Relaxed point defects in Ga4GeSb2Te (I-42m)

Each is one defect in a periodic cell, named by the atoms that it adds and removes. Nearby atoms may have rearranged, and its site needn't be the most stable one. Unless it was free, the lattice is the bulk crystal's, which may come from another functional.

One interstitial Ge atom (Ga24Ge7Sb12Te6, charge -3, atomic moments summing to 0.5 μB), loosely relaxed in r2SCAN+rVV10:
49
Lattice="3.0112 -9.0336 -6.0235 3.0112 9.0336 -6.0235 9.0336 -3.0112 6.0235" pbc="T T T"
Sb 8.969 -0.042 -9.046
Sb 5.801 -2.947 -8.948
Ga 4.168 -4.346 -7.452
Ga 7.626 -1.729 -7.524
Ga 4.977 2.214 -6.81
Te 5.936 -5.995 -6.05
Ge 8.973 -3.012 -6.013
Ge 14.979 -3.013 -5.985
Te 6.062 -0.109 -6.01
Te 11.932 -0.029 -6.002
Ge 8.843 2.951 -6.006
Ga 5.14 3.942 -5.16
Ge 2.805 4.425 -4.991
Ga 4.349 -7.657 -4.566
Ga 7.604 -4.405 -4.573
Ga 4.292 -1.625 -4.577
Ga 10.229 -1.617 -4.477
Ga 13.528 -4.261 -4.431
Ga 7.551 1.581 -4.434
Sb 2.993 -5.993 -3.064
Sb 6.038 -2.937 -3.078
Sb 8.905 -6.081 -3.007
Sb 3.003 0.093 -3.025
Sb 11.941 3.01 -2.965
Sb 8.976 5.989 -2.988
Sb 11.842 -2.921 -2.911
Sb 9.04 0.104 -2.919
Sb 6.047 3.068 -2.884
Ga 4.697 -4.606 -1.586
Ga 10.615 -10.675 -1.469
Ga 10.465 -4.642 -1.462
Ga 1.315 -1.313 -1.5
Ga 7.265 -7.431 -1.428
Ga 7.42 -1.38 -1.448
Ga 4.646 1.378 -1.434
Ga 10.929 1.195 -1.324
Ga 7.402 4.68 -1.336
Ge 11.636 -1.167 -0.854
Te 3.197 -2.824 -0.128
Ge 11.86 -5.993 0.03
Ge 6.086 0.061 0.017
Te 9.01 3.083 0.018
Te 8.877 -3.087 0.078
Ga 7.258 -4.716 1.428
Ga 10.538 -7.388 1.509
Ga 4.735 -1.284 1.517
Ga 7.422 1.451 1.487
Ga 11.117 -0.902 1.57
Sb 8.989 -0.035 2.994

One interstitial Ga atom (Ga25Ge6Sb12Te6, charge +3), relaxed in r2SCAN+rVV10:
49
Lattice="3.0112 -9.0336 -6.0235 3.0112 9.0336 -6.0235 9.0336 -3.0112 6.0235" pbc="T T T"
Sb 6.15 -2.994 -8.976
Ga 4.405 1.647 -7.591
Ga 4.434 -4.453 -7.459
Ga 7.654 -1.407 -7.358
Te 6.041 -6.066 -6.015
Ge 8.954 -2.954 -5.997
Te 12.02 0.02 -6
Te 5.941 0.111 -5.964
Ga 7.668 -4.432 -4.558
Ga 13.713 -4.354 -4.58
Ga 4.427 -1.711 -4.564
Ga 10.42 -1.639 -4.56
Ga 4.377 -7.635 -4.522
Ga 7.724 1.64 -4.532
Ga 4.535 4.368 -4.532
Sb 6.024 -8.998 -3.028
Sb 9.059 -6.058 -3.033
Sb 3.036 -5.965 -3.004
Sb 6.047 -3.064 -3.025
Sb 12.027 -3.03 -3.01
Sb 3.07 -0.084 -3.008
Sb 9.028 -0.059 -3.005
Sb 6.072 2.963 -2.98
Ga 10.608 1.426 -1.55
Ga 7.239 4.847 -1.599
Ga 7.401 -7.384 -1.475
Ga 10.665 -4.683 -1.5
Ga 1.407 -1.403 -1.469
Ga 7.394 -1.436 -1.482
Ga 4.644 1.354 -1.465
Ga 4.673 -4.64 -1.438
Ga 10.531 -10.737 -1.338
Te 8.921 3.132 -0.117
Ge 6.047 -6.023 0.001
Ge 12.046 -6.026 -0.029
Te 9.031 -3.071 -0.044
Te 3.034 -3.008 -0.007
Ge 6.016 -0.056 -0.046
Ge 0.072 0.022 -0.026
Ge 12.001 0.006 0.064
Ga 7.357 1.35 1.406
Ga 10.678 -7.4 1.46
Ga 7.413 -4.672 1.48
Ga 10.664 -1.561 1.478
Ga 4.628 -1.358 1.47
Ga 10.551 1.522 1.478
Sb 9.07 -6.011 3.008
Sb 6.032 -2.991 2.958
Sb 9.01 -0.117 3.01

One interstitial Ga atom (Ga25Ge6Sb12Te6, charge +2, atomic moments summing to 0.6 μB), loosely relaxed in r2SCAN+rVV10:
49
Lattice="3.0112 -9.0336 -6.0235 3.0112 9.0336 -6.0235 9.0336 -3.0112 6.0235" pbc="T T T"
Sb 6.125 -2.975 -8.971
Ga 4.425 1.614 -7.56
Ga 4.411 -4.431 -7.454
Ga 7.696 -1.47 -7.38
Te 6.037 -6.05 -6.019
Ge 8.993 -2.98 -6.001
Te 12.028 0.007 -6.007
Te 5.978 0.057 -5.988
Ga 7.664 -4.416 -4.555
Ga 4.414 -1.692 -4.556
Ga 10.425 -1.64 -4.552
Ga 4.496 4.394 -4.562
Ga 4.388 -7.64 -4.524
Ga 13.705 -4.351 -4.546
Ga 7.698 1.64 -4.54
Sb 6.038 -9.002 -3.021
Sb 3.031 -5.987 -3.007
Sb 9.048 -6.041 -3.026
Sb 6.045 -3.043 -3.023
Sb 12.031 -3.028 -3.007
Sb 3.053 -0.056 -3.017
Sb 9.029 -0.036 -3.02
Sb 6.037 2.975 -3.013
Ga 7.257 4.788 -1.583
Ga 7.404 -7.381 -1.468
Ga 10.673 -4.681 -1.487
Ga 4.67 -4.638 -1.453
Ga 1.391 -1.378 -1.471
Ga 7.397 -1.408 -1.486
Ga 4.64 1.366 -1.474
Ga 10.639 1.402 -1.546
Ga 10.559 -10.754 -1.357
Te 8.935 3.115 -0.096
Ge 6.037 -6.018 0.002
Ge 12.043 -6.029 -0.011
Te 9.022 -3.06 -0.042
Te 3.037 -2.993 -0.018
Ge 0.054 0.008 0.006
Ge 6.016 -0.033 -0.043
Ge 12.039 -0.019 -0.002
Ga 7.355 1.342 1.446
Ga 10.671 -7.403 1.471
Ga 7.403 -4.66 1.479
Ga 10.658 -1.517 1.463
Ga 4.639 -1.353 1.465
Ga 10.562 1.492 1.46
Sb 9.059 -6.001 3.007
Sb 6.013 -3 2.97
Sb 8.991 -0.109 3.043

Te in place of one Ga atom (Ga23Ge6Sb12Te7, charge +1), relaxed in r2SCAN+rVV10:
48
Lattice="3.0112 -9.0336 -6.0235 3.0112 9.0336 -6.0235 9.0336 -3.0112 6.0235" pbc="T T T"
Sb 5.996 -2.984 -9.107
Sb 9.052 -0.206 -8.875
Sb 5.839 3.016 -8.876
Ga 4.387 -4.331 -7.55
Ga 7.549 -1.764 -7.379
Ga 4.276 1.505 -7.388
Te 6.421 -5.603 -6.415
Ge 3.046 -2.993 -6.027
Ge 9.132 -2.974 -5.984
Te 6.014 -0.015 -5.978
Te 6.012 5.998 -6.049
Te 4.427 -7.63 -4.552
Ga 7.705 1.632 -4.571
Ga 13.574 -4.418 -4.53
Ga 7.759 -4.313 -4.516
Ga 4.381 -1.639 -4.513
Ga 10.447 -1.549 -4.548
Ga 4.394 4.375 -4.549
Sb 6.084 3.014 -3.08
Sb 9.026 -6.056 -3.035
Sb 6.024 -3.037 -3.024
Sb 11.973 -3.039 -3.01
Sb 3.019 0.019 -2.995
Sb 9.015 -0.004 -3.002
Sb 12.041 3.015 -2.997
Ga 10.64 -10.6 -1.5
Ga 7.407 -7.398 -1.484
Ga 4.678 -4.669 -1.466
Ga 1.398 -1.377 -1.471
Ga 7.369 -1.399 -1.46
Ga 4.709 1.412 -1.531
Ga 10.654 1.36 -1.467
Ga 7.39 4.642 -1.475
Ga 10.621 -4.69 -1.446
Ge 11.858 5.897 -0.083
Te 9.056 -8.989 0.008
Ge 6.053 -6.039 -0.01
Te 9.026 -3.011 -0.002
Ge 6.009 0.016 -0.019
Ge 12.017 0.007 0.026
Te 9.004 2.98 -0.021
Ga 4.646 -1.401 1.423
Ga 10.679 -7.359 1.455
Ga 7.409 -4.638 1.468
Ga 10.656 -1.388 1.487
Ga 7.394 1.352 1.465
Sb 6.02 -3.011 3.01
Sb 9.046 0.015 3.005

Te in place of one Ga atom (Ga23Ge6Sb12Te7, charge +2, atomic moments summing to 0.6 μB), relaxed in r2SCAN+rVV10:
48
Lattice="3.0112 -9.0336 -6.0235 3.0112 9.0336 -6.0235 9.0336 -3.0112 6.0235" pbc="T T T"
Sb 6.019 -3.003 -9.088
Sb 9.084 -0.176 -8.886
Sb 5.852 3.043 -8.879
Ga 4.35 -4.331 -7.555
Ga 7.544 -1.721 -7.396
Ga 4.286 1.509 -7.398
Te 6.318 -5.708 -6.33
Ge 3.026 -2.991 -6.03
Ge 9.113 -2.97 -6.02
Te 6.008 -0.012 -5.979
Te 6.025 5.998 -6.037
Ga 7.689 1.626 -4.555
Ga 4.404 4.371 -4.556
Te 4.42 -7.632 -4.55
Ga 13.582 -4.429 -4.508
Ga 7.738 -4.306 -4.515
Ga 4.37 -1.642 -4.524
Ga 10.423 -1.58 -4.532
Sb 6.078 3.032 -3.057
Sb 9.03 -6.049 -3.044
Sb 6.015 -3.02 -3.025
Sb 11.98 -3.039 -3.005
Sb 3.016 0.019 -3.012
Sb 9.018 -0.003 -2.999
Sb 12.04 3.014 -2.998
Ga 10.641 -10.601 -1.494
Ga 7.412 -7.371 -1.465
Ga 4.694 -4.657 -1.457
Ga 10.615 -4.68 -1.45
Ga 1.427 -1.4 -1.482
Ga 7.383 -1.398 -1.465
Ga 4.717 1.379 -1.538
Ga 10.659 1.364 -1.473
Ga 7.408 4.657 -1.481
Ge 11.881 5.877 -0.096
Te 9.035 -9.01 0.005
Ge 6.044 -6.031 0.013
Te 9.028 -3.011 -0.002
Ge 6.032 0.015 -0.019
Ge 12.027 0.014 0.014
Te 9.018 2.999 -0.025
Ga 10.658 -7.363 1.44
Ga 4.667 -1.4 1.416
Ga 7.416 -4.636 1.472
Ga 10.661 -1.385 1.471
Ga 7.405 1.365 1.46
Sb 6.034 -3.005 3.007
Sb 9.042 0.008 2.992

Sb in place of one Ge atom (Ga64Ge15Sb33Te16, charge +1), relaxed in r2SCAN+rVV10:
128
Lattice="12.0448 12.0448 0 -12.0448 12.0448 0 0 12.0448 12.047" pbc="T T T"
Ge -6.022 6.027 0
Ge -0.001 6.046 0
Te -3.013 9.028 0.003
Ge -6.003 12.046 0
Ge -0.001 12.048 -0.001
Sb 12.041 12.044 0.003
Te 3.001 15.043 0.001
Te 9.006 15.068 0.014
Ge -0.001 18.046 -0.001
Te 3.031 21.042 0.007
Ga -1.377 4.674 1.468
Ga -4.648 7.399 1.47
Ga 1.377 7.404 1.48
Ga -7.378 10.67 1.466
Ga -1.375 10.671 1.468
Ga 4.634 10.668 1.473
Ga -4.643 13.42 1.481
Ga 1.369 13.415 1.474
Ga 7.368 13.416 1.473
Ga -7.386 16.704 1.49
Ga -1.383 16.679 1.473
Ga 4.642 16.689 1.459
Ga -4.665 19.426 1.492
Ga 1.372 19.409 1.474
Ga -10.562 13.534 1.59
Ga -1.495 22.6 1.586
Sb 3.008 6.032 3.018
Sb -0.001 9.04 3.008
Sb 6.016 9.039 3.011
Sb -3.01 12.045 3.009
Sb 3.003 12.049 3.011
Sb 8.992 12.066 3.048
Sb -6.014 15.057 3.017
Sb 0.001 15.053 3.01
Sb 6.017 15.068 3.013
Sb 12.021 15.097 3.047
Sb -3.013 18.062 3.012
Sb 3.017 18.06 3.019
Sb 9.024 18.075 3.019
Sb 0.015 21.04 3.043
Sb 6.025 21.076 3.015
Sb 3.043 24.071 3.046
Ga -1.63 7.664 4.548
Ga -4.383 10.412 4.542
Ga 1.637 10.405 4.541
Ga -1.64 13.684 4.545
Ga 4.383 13.678 4.546
Ga 1.632 16.423 4.544
Ga -7.639 13.69 4.574
Ga -4.388 16.435 4.555
Ga 7.657 16.431 4.552
Ga -10.4 16.45 4.57
Ga -7.654 19.704 4.557
Ga -1.647 19.682 4.574
Ga 4.386 19.704 4.555
Ga -4.408 22.441 4.569
Ga 1.625 22.459 4.574
Ga -1.629 25.718 4.581
Ge -3.016 9.034 6.014
Ge 3.011 9.04 6.016
Te -0.007 12.033 6.003
Te 6.019 12.047 6.024
Ge -3.01 15.06 6.019
Ge 3.015 15.062 6.017
Ge 9.03 15.063 6.028
Te -6.027 18.061 6.026
Te 0.012 18.058 6.022
Te 6.015 18.056 6.021
Te 12.033 18.06 6.026
Ge -3.012 21.083 6.03
Ge 3.011 21.08 6.027
Te -0.005 24.079 6.046
Te 6.019 24.069 6.023
Ge 3.01 27.104 6.029
Ga -1.635 10.41 7.476
Ga -4.408 13.691 7.475
Ga 1.628 13.672 7.465
Ga -7.659 16.431 7.497
Ga -1.643 16.447 7.481
Ga 4.383 16.429 7.499
Ga -10.398 19.686 7.475
Ga -4.391 19.702 7.493
Ga 1.631 19.708 7.5
Ga 7.654 19.702 7.489
Ga -7.644 22.444 7.482
Ga -1.642 22.447 7.509
Ga 4.378 22.453 7.503
Ga -4.383 25.721 7.499
Ga 1.637 25.728 7.501
Ga -1.636 28.469 7.503
Sb 3.048 12.071 9.006
Sb 0.024 15.091 9.006
Sb 6.027 15.064 9.033
Sb -3.006 18.077 9.033
Sb 3.018 18.075 9.034
Sb 9.026 18.065 9.032
Sb 12.026 21.041 9.007
Sb -6.02 21.085 9.035
Sb -0.002 21.085 9.04
Sb 6.013 21.071 9.033
Sb -3.006 24.093 9.038
Sb 3.007 24.089 9.036
Sb 8.997 24.073 9.007
Sb -0.008 27.095 9.037
Sb 6.013 27.102 9.038
Sb 3.009 30.107 9.034
Ga -1.486 13.535 10.462
Ga -10.555 22.604 10.463
Ga -4.658 16.707 10.559
Ga 1.376 16.718 10.582
Ga -7.384 19.427 10.553
Ga 4.642 19.444 10.582
Ga -1.379 19.452 10.57
Ga -4.637 22.712 10.572
Ga 1.373 22.717 10.578
Ga 7.37 22.713 10.579
Ga -7.369 25.463 10.576
Ga -1.375 25.461 10.575
Ga 4.635 25.467 10.568
Ga -4.645 28.734 10.585
Ga 1.376 28.725 10.569
Ga -1.373 31.456 10.575
Te 3.034 15.066 12.033
Ge 6.02 18.07 12.046
Te 3.003 21.073 12.046
Ge 6.001 24.093 12.045
Te -3.016 27.085 12.044
Te -3.034 33.086 12.039

Te in place of one Sb atom (Ga64Ge16Sb31Te17, charge +1), relaxed in r2SCAN+rVV10:
128
Lattice="12.0448 12.0448 0 -12.0448 12.0448 0 0 12.0448 12.047" pbc="T T T"
Ge -6.023 6.025 0.001
Te 3.017 9.029 -0.001
Ge 0 12.046 0.002
Ge 6.022 12.046 0.001
Te -3.013 15.05 0.006
Te 3.01 15.049 0.005
Ge -0.002 18.07 0.001
Te -3.013 21.069 0.002
Ga -1.427 4.709 1.41
Ga -10.615 13.359 1.411
Ga -4.649 7.399 1.466
Ga 1.375 7.416 1.472
Ga -7.398 10.665 1.459
Ga -1.381 10.673 1.468
Ga 4.647 10.674 1.478
Ga -4.648 13.415 1.472
Ga 1.37 13.419 1.475
Ga 7.383 13.422 1.479
Ga -7.379 16.691 1.477
Ga -1.376 16.696 1.474
Ga 4.642 16.696 1.47
Ga -4.649 19.438 1.479
Ga 1.376 19.436 1.471
Ga -1.373 22.696 1.473
Sb 3.013 6.032 2.996
Sb -6.019 9.038 3.012
Sb 0.003 9.043 3.009
Sb 6.026 9.036 3.013
Sb 3.006 12.049 3.013
Sb 9.027 12.038 2.999
Sb -3.013 12.051 3.012
Sb -6.012 15.056 3.015
Sb 0.004 15.062 3.01
Sb 6.016 15.059 3.013
Sb -3.014 18.072 3.016
Sb 3.006 18.07 3.015
Sb 9.023 18.071 3.032
Sb 0.002 21.07 3.012
Sb 3.016 24.087 3.029
Te 0.002 27.091 3.013
Ga -1.633 7.676 4.548
Ga -4.382 10.41 4.545
Ga 1.638 10.412 4.55
Ga -1.634 13.686 4.549
Ga 1.638 16.429 4.549
Ga 4.386 19.706 4.548
Ga 1.633 22.436 4.545
Ga -7.639 13.682 4.554
Ga 4.383 13.679 4.555
Ga -4.382 16.433 4.554
Ga 7.638 16.429 4.551
Ga -10.35 16.486 4.611
Ga -7.653 19.704 4.564
Ga -1.639 19.702 4.558
Ga -4.391 22.451 4.562
Ga -1.699 25.673 4.621
Ge -3.015 9.04 6.025
Ge 3.009 9.04 6.022
Te -0.003 12.037 6.02
Ge -3.012 15.057 6.022
Ge 3.011 15.06 6.022
Ge 9.02 15.094 6.046
Te -6.023 18.057 6.028
Te -0.001 18.059 6.021
Te 6.019 18.063 6.027
Te 12.035 18.064 6.03
Ge -3.013 21.08 6.027
Ge 3.013 21.081 6.025
Te -6.027 24.082 6.027
Te 0.006 24.075 6.029
Te 6.024 24.079 6.026
Ge 3.016 27.071 6.041
Ga -1.638 10.411 7.494
Ga -4.392 13.688 7.495
Ga 1.636 13.677 7.484
Ga -7.664 16.438 7.499
Ga -1.639 16.43 7.49
Ga 4.384 16.427 7.496
Ga -10.398 19.713 7.506
Ga -4.39 19.706 7.5
Ga 1.63 19.703 7.489
Ga 7.656 19.707 7.496
Ga -7.66 22.447 7.498
Ga -1.65 22.444 7.51
Ga 4.381 22.455 7.498
Ga -4.389 25.716 7.5
Ga 1.628 25.722 7.519
Ga -1.634 28.482 7.522
Sb -3.017 12.049 9.03
Sb 3.013 12.047 9.027
Sb -0.002 15.057 9.025
Sb 6.022 15.062 9.035
Sb -3.005 18.068 9.031
Sb 3.019 18.076 9.028
Sb 9.031 18.079 9.044
Sb -6.028 21.082 9.038
Sb 0.001 21.078 9.04
Sb 6.018 21.086 9.036
Sb 12.038 21.085 9.038
Sb -3.008 24.094 9.043
Sb 3.017 24.091 9.045
Sb -0.006 27.104 9.049
Sb 6.011 27.104 9.038
Sb 3.013 30.115 9.043
Ga -1.379 13.425 10.554
Ga -4.653 16.704 10.566
Ga 1.383 16.686 10.552
Ga -7.393 19.443 10.574
Ga -1.38 19.44 10.571
Ga 4.65 19.442 10.571
Ga -10.66 22.716 10.572
Ga -4.648 22.712 10.575
Ga 1.375 22.715 10.58
Ga 7.399 22.717 10.577
Ga -7.389 25.45 10.56
Ga -1.377 25.463 10.584
Ga 4.648 25.468 10.582
Ga -4.644 28.735 10.581
Ga 1.379 28.738 10.584
Ga -1.37 31.488 10.576
Te 3.019 15.058 12.042
Ge 0.036 18.078 12.028
Ge 6.024 18.074 12.045
Te -3.01 21.067 12.045
Ge -6.021 24.092 12.046
Ge 12.015 24.083 12.03
Te 9.031 27.089 12.046
Te 3.008 33.114 12.046

Sb in place of one Te atom (Ga64Ge16Sb33Te15, charge -1), relaxed in r2SCAN+rVV10:
128
Lattice="12.0448 12.0448 0 -12.0448 12.0448 0 0 12.0448 12.047" pbc="T T T"
Ge 0.002 6.025 0
Ge 6.023 6.022 0
Te 3.013 9.021 0.002
Ge -6.023 12.05 0
Te -9.035 15.045 0.004
Te 9.033 15.045 0.004
Te -3.014 21.066 0
Te 3.01 21.07 0.004
Ge -0.001 24.094 0.009
Ga -1.362 4.645 1.473
Ga -4.648 7.4 1.472
Ga 1.378 7.39 1.477
Ga -7.403 10.687 1.474
Ga -1.373 10.675 1.464
Ga 4.65 10.666 1.471
Ga -10.673 13.418 1.491
Ga -4.653 13.425 1.473
Ga 1.372 13.419 1.468
Ga 7.395 13.405 1.476
Ga -7.398 16.692 1.473
Ga -1.381 16.697 1.469
Ga 4.644 16.694 1.471
Ga -4.652 19.439 1.476
Ga 1.357 19.444 1.476
Ga -1.379 22.714 1.483
Sb -3.013 6.024 3.006
Sb -6.023 9.041 3.008
Sb 0.004 9.038 3.007
Sb -3.016 12.048 3.008
Sb 3.011 12.051 3.009
Sb 9.036 12.063 3.016
Sb -6.027 15.054 3.02
Sb 0.004 15.063 3.008
Sb 6.028 15.06 3.008
Sb 12.029 15.051 3.02
Sb -9.04 18.059 3.021
Sb -3.015 18.072 3.018
Sb 3.005 18.075 3.009
Sb -6.016 21.082 3.019
Sb 0.016 21.09 3.018
Sb 2.997 24.073 3.023
Ga -4.387 10.41 4.55
Ga 1.641 10.408 4.544
Ga -1.636 13.684 4.546
Ga -4.388 16.429 4.549
Ga -1.642 19.726 4.549
Ga -4.365 22.45 4.548
Ga -1.633 7.658 4.55
Ga -7.682 13.683 4.553
Ga 4.392 13.683 4.553
Ga -10.406 16.404 4.552
Ga 1.636 16.436 4.551
Ga 7.661 16.431 4.553
Ga -7.659 19.702 4.551
Ga 4.384 19.71 4.556
Ga 1.574 22.51 4.606
Ga -1.579 25.666 4.603
Ge -3.01 9.037 6.022
Ge 3.01 9.038 6.024
Te 0 12.037 6.02
Ge -3.011 15.059 6.023
Ge 3.011 15.06 6.022
Ge 9.046 15.05 5.991
Te -6.023 18.062 6.026
Te 0 18.071 6.022
Te 6.023 18.063 6.021
Ge -2.999 21.097 6.048
Ge 2.999 21.096 5.997
Te -6.014 24.085 6.022
Sb -0.002 24.095 6.025
Te 6.018 24.082 6.024
Te 0.002 30.103 6.023
Ge 2.998 27.09 6.053
Ga -1.576 22.509 7.442
Ga 1.578 25.664 7.443
Ga -1.638 10.408 7.498
Ga -4.391 13.682 7.493
Ga 1.636 13.684 7.497
Ga -7.662 16.427 7.489
Ga -1.636 16.435 7.492
Ga 4.387 16.43 7.497
Ga -10.409 19.703 7.496
Ga -4.382 19.71 7.488
Ga 1.643 19.726 7.497
Ga 7.658 19.705 7.496
Ga 4.364 22.449 7.496
Ga -7.656 22.455 7.493
Ga -4.361 25.733 7.493
Ga -1.638 28.453 7.492
Sb -0.002 9.039 9.039
Sb -3.008 12.051 9.036
Sb -0.003 15.063 9.036
Sb 6.028 15.057 9.029
Sb -9.029 18.067 9.037
Sb -3.006 18.075 9.036
Sb 3.015 18.074 9.032
Sb 9.041 18.064 9.025
Sb -6.021 21.087 9.037
Sb -0.016 21.089 9.03
Sb 6.014 21.083 9.031
Sb -9.027 24.094 9.036
Sb -2.998 24.076 9.024
Sb 3.01 24.107 9.031
Sb 0.015 27.098 9.026
Sb 6.016 27.105 9.038
Ga -1.37 13.419 10.575
Ga -4.642 16.692 10.575
Ga 1.383 16.695 10.577
Ga -7.396 19.445 10.571
Ga -1.358 19.443 10.57
Ga 4.653 19.439 10.572
Ga -10.669 22.721 10.58
Ga -4.643 22.735 10.57
Ga 1.38 22.713 10.564
Ga 7.398 22.711 10.574
Ga -7.392 25.47 10.573
Ga -1.372 25.465 10.555
Ga 4.648 25.452 10.57
Ga -4.644 28.739 10.572
Ga 1.362 28.738 10.571
Ga -1.378 31.484 10.569
Ge -6.022 18.071 12.045
Te -3.01 21.074 12.04
Ge 0.002 24.095 12.035
Ge 6.023 24.089 12.045
Te -3.009 27.091 12.043
Te 3.011 27.095 12.041
Ge -0.003 30.117 12.044

Ge in place of one Sb atom (Ga64Ge17Sb31Te16, charge -1), relaxed in r2SCAN+rVV10:
128
Lattice="12.0448 12.0448 0 -12.0448 12.0448 0 0 12.0448 12.047" pbc="T T T"
Ge -6.017 6.028 0.002
Ge -0.024 5.992 0.047
Te 3.01 9.025 0.004
Ge -6.027 12.049 0.001
Ge 6.024 12.047 -0.001
Ge -12.021 12.085 0.044
Te -9.047 15.036 0.024
Te 9.044 15.05 0.021
Te -3.011 21.065 -0.001
Ga -4.631 7.383 1.487
Ga 1.386 7.37 1.478
Ga -7.415 10.689 1.483
Ga -1.37 10.663 1.475
Ga 4.653 10.664 1.471
Ga -4.653 13.425 1.474
Ga 1.378 13.417 1.471
Ga 7.412 13.407 1.47
Ga -7.416 16.702 1.463
Ga -1.375 16.696 1.469
Ga 4.656 16.688 1.474
Ga -4.652 19.442 1.471
Ga 1.372 19.451 1.478
Ga -1.385 22.737 1.47
Ga -1.267 4.534 1.584
Ga -10.784 13.532 1.591
Ge 0.002 3.018 3.012
Sb -2.975 6.001 2.993
Sb -6.02 9.039 3.003
Sb 0.005 9.017 3.013
Sb -3.014 12.048 3.008
Sb 3.017 12.048 3.013
Sb -9.07 12.076 2.998
Sb -6.036 15.062 3.008
Sb 0.005 15.06 3.012
Sb 6.045 15.059 3.011
Sb -9.057 18.032 3.038
Sb -3.011 18.075 3.015
Sb 3.016 18.075 3.009
Sb -6.017 21.079 3.023
Sb 0.007 21.102 3.014
Sb -2.987 24.127 3.031
Ga -10.515 16.312 4.437
Ga -1.519 25.834 4.439
Ga 1.634 10.405 4.545
Ga -4.39 16.428 4.544
Ga 7.687 16.439 4.547
Ga -7.674 19.69 4.541
Ga -4.37 22.471 4.539
Ga -1.64 7.642 4.56
Ga -4.385 10.405 4.551
Ga -7.672 13.672 4.552
Ga -1.635 13.681 4.555
Ga 4.398 13.688 4.55
Ga 1.642 16.435 4.551
Ga -1.628 19.714 4.552
Ga 4.394 19.708 4.557
Ga 1.65 22.469 4.557
Ge -3.008 9.035 6.024
Ge 3.01 9.035 6.02
Te 0.003 12.039 6.033
Ge -9.062 15.078 5.979
Ge -3.012 15.063 6.025
Ge 3.015 15.059 6.025
Te -12.03 18.045 5.999
Te -6.027 18.06 6.021
Te 0 18.06 6.033
Te 6.024 18.055 6.021
Ge -3.012 21.088 6.021
Ge 3.013 21.082 6.027
Te -6.021 24.082 6.028
Te -0.001 24.095 6.004
Te 6.027 24.079 6.024
Ge -2.969 27.083 5.978
Ga -1.642 10.406 7.508
Ga -4.387 13.681 7.499
Ga 1.638 13.689 7.51
Ga -7.679 16.418 7.475
Ga -1.633 16.422 7.512
Ga 4.388 16.432 7.503
Ga -10.422 19.696 7.481
Ga -4.38 19.699 7.495
Ga 1.643 19.706 7.507
Ga 7.658 19.702 7.496
Ga -7.665 22.453 7.499
Ga -1.623 22.46 7.485
Ga 4.387 22.453 7.501
Ga -4.362 25.74 7.469
Ga 1.645 25.722 7.467
Ga -1.64 28.482 7.469
Sb -3.005 12.054 9.045
Sb -6.029 15.066 9.032
Sb -9.034 18.069 9.026
Sb -3.008 18.066 9.048
Sb 3.01 18.062 9.047
Sb -12.036 21.089 9.044
Sb -6.022 21.082 9.033
Sb -0.011 21.073 9.046
Sb 6.025 21.083 9.038
Sb -9.027 24.094 9.048
Sb -3.007 24.094 9.025
Sb 3.009 24.094 9.033
Sb -6.014 27.095 9.028
Sb 0.001 27.104 9.011
Sb -3.003 30.112 9.032
Sb 0.003 15.06 9.065
Ga -1.375 13.415 10.603
Ga -4.637 16.68 10.593
Ga 1.383 16.698 10.614
Ga -7.395 19.435 10.567
Ga -1.364 19.421 10.599
Ga 4.648 19.444 10.571
Ga -10.677 22.737 10.603
Ga -4.645 22.723 10.573
Ga 1.379 22.712 10.575
Ga 7.404 22.715 10.579
Ga -7.401 25.48 10.585
Ga -1.364 25.465 10.558
Ga 4.652 25.458 10.565
Ga -4.648 28.743 10.568
Ga 1.37 28.737 10.565
Ga -1.374 31.489 10.568
Ge 6.02 18.071 12.044
Te -9.027 21.073 12.042
Te -3.014 21.072 12.043
Ge -0.001 24.091 12.044
Te -3.007 27.093 12.036
Te 3.014 27.095 12.037
Ge 0.004 30.12 12.044
